Relaxed surfaces of TaAgCu2Te4 (P-42m)

Miller indices refer to the conventional cell with roughly a = 6.0 Å, c = 6.4 Å. A slab's termination, or an adsorbate's site, needn't be the most stable one. Unless it was free, the lattice is the bulk crystal's, which may come from another functional.

A (001) slab with CO added as an adsorbate (4 Ag, 1 C, 8 Cu, 1 O, 4 Ta and 16 Te atoms), relaxed in r2SCAN with the first 17 atoms held:
34
Lattice="8.4802 0 0 0 8.4802 0 0 0 27.6246" pbc="T T F"
Ag 0 0 6.503
Te 4.24 2.127 7.83
Te 4.24 6.354 7.83
Te 0 2.262 7.934
Te 0 6.219 7.934
Ta 0 0 9.418
Cu 2.166 2.114 9.376
Cu 6.314 2.114 9.376
Ta 4.24 4.24 9.383
Cu 2.166 6.366 9.376
Cu 6.314 6.366 9.376
Te 2.212 0 10.871
Te 6.268 0 10.871
Te 2.022 4.24 10.876
Te 6.458 4.24 10.876
Ag 0 0 12.563
Ag 4.24 4.24 12.562
Te 4.24 2.027 14.25
Te 0 2.215 14.257
Te 0 6.263 14.256
Te 4.24 6.452 14.252
Cu 2.128 2.065 15.747
Cu 6.352 2.065 15.748
Ta 4.24 4.239 15.709
Cu 2.127 6.414 15.749
Cu 6.353 6.413 15.749
Ta 0 8.479 15.753
Te 2.015 4.239 17.192
Te 6.466 4.239 17.193
Te 2.113 -0.001 17.306
Te 6.366 8.479 17.306
Ag 4.24 4.223 18.725
C 4.243 4.2 20.772
O 4.243 4.182 21.902

A (001) slab (4 Ag, 8 Cu, 4 Ta and 16 Te atoms), relaxed in r2SCAN with the first 17 atoms held:
32
Lattice="8.4802 0 0 0 8.4802 0 0 0 27.6246" pbc="T T F"
Ag 0 0 6.503
Te 4.24 2.127 7.83
Te 4.24 6.354 7.83
Te 0 2.262 7.934
Te 0 6.219 7.934
Ta 0 0 9.418
Cu 2.166 2.114 9.376
Cu 6.314 2.114 9.376
Ta 4.24 4.24 9.383
Cu 2.166 6.366 9.376
Cu 6.314 6.366 9.376
Te 2.212 0 10.871
Te 6.268 0 10.871
Te 2.022 4.24 10.876
Te 6.458 4.24 10.876
Ag 0 0 12.563
Ag 4.24 4.24 12.562
Te 0 2.218 14.244
Te 0 6.263 14.249
Te 4.24 2.03 14.253
Te 4.24 6.453 14.254
Ta 0 0.002 15.741
Cu 2.124 2.077 15.746
Cu 6.356 2.077 15.746
Ta 4.24 4.241 15.707
Cu 2.125 6.408 15.749
Cu 6.355 6.408 15.749
Te 1.977 4.241 17.191
Te 6.504 4.241 17.191
Te 2.113 0.003 17.294
Te 6.367 0.003 17.294
Ag 4.24 4.215 18.619
